Relaxed surfaces of La3Pt3Bi4 (I-43d)

Miller indices refer to the conventional cell with roughly a = 10.3 Å. A slab's termination, or an adsorbate's site, needn't be the most stable one. Unless it was free, the lattice is the bulk crystal's, which may come from another functional.

A (211) slab with CO added as an adsorbate (Bi24CLa18OPt18), relaxed in r2SCAN with the first 30 atoms held:
62
Lattice="8.858 0 0 0 14.465 0 0 0 27.3009" pbc="T T F"
La 3.486 8.261 6.896
Bi 5.621 10.834 6.896
Bi 1.192 10.864 6.896
La 7.915 13.437 6.896
Bi 2.388 0.007 7.512
Bi 6.817 7.225 7.512
Bi 8.407 2.537 7.677
Bi 3.978 4.695 7.677
Pt 0.577 8.141 7.964
Pt 5.006 13.557 7.964
Pt 2.124 2.786 8.653
Pt 6.553 4.447 8.653
Pt 5.164 9.002 9.062
Pt 0.735 12.696 9.062
La 5.113 1.795 9.237
La 0.684 5.438 9.237
La 8.023 9.958 9.714
La 3.594 11.739 9.714
Bi 2.476 8.467 10.008
Bi 6.905 13.231 10.008
La 0.738 0.904 10.746
La 5.167 6.328 10.746
Bi 2.961 3.616 11.268
Bi 7.39 3.616 11.268
Pt 6.643 0.904 11.79
Pt 2.214 6.328 11.79
Bi 3.934 0 11.956
Bi 8.363 7.233 11.956
Bi 5.411 9.637 11.967
Bi 0.982 12.061 11.967
Pt 8.142 9.925 12.804
Pt 3.702 11.764 12.863
Pt 2.255 1.788 13.388
Pt 6.689 5.453 13.407
La 2.231 9.043 13.404
La 6.608 12.637 13.389
La 5.186 2.737 13.862
La 0.764 4.48 13.86
Bi 8.383 1.166 14.001
Bi 3.949 6.033 14.018
La 6.555 8.188 14.879
La 2.223 13.554 14.941
Bi 0.054 10.854 15.435
Bi 4.398 10.883 15.52
Pt 3.61 8.144 16.04
Pt 7.977 13.517 15.987
Bi 2.557 2.289 16.23
Bi 6.983 4.916 16.228
Bi 0.963 7.203 16.337
Bi 5.317 14.398 16.347
Pt 5.351 2.732 16.709
Pt 0.885 4.417 16.732
La 8.191 1.77 17.206
La 3.794 5.378 17.233
Pt 7.846 8.926 17.348
Pt 3.601 12.52 17.834
La 2.171 9.928 17.915
La 6.693 11.548 17.918
Bi 0.883 13.138 18.178
Bi 5.338 8.348 18.342
C 4.468 12.472 19.468
O 5.228 12.462 20.362
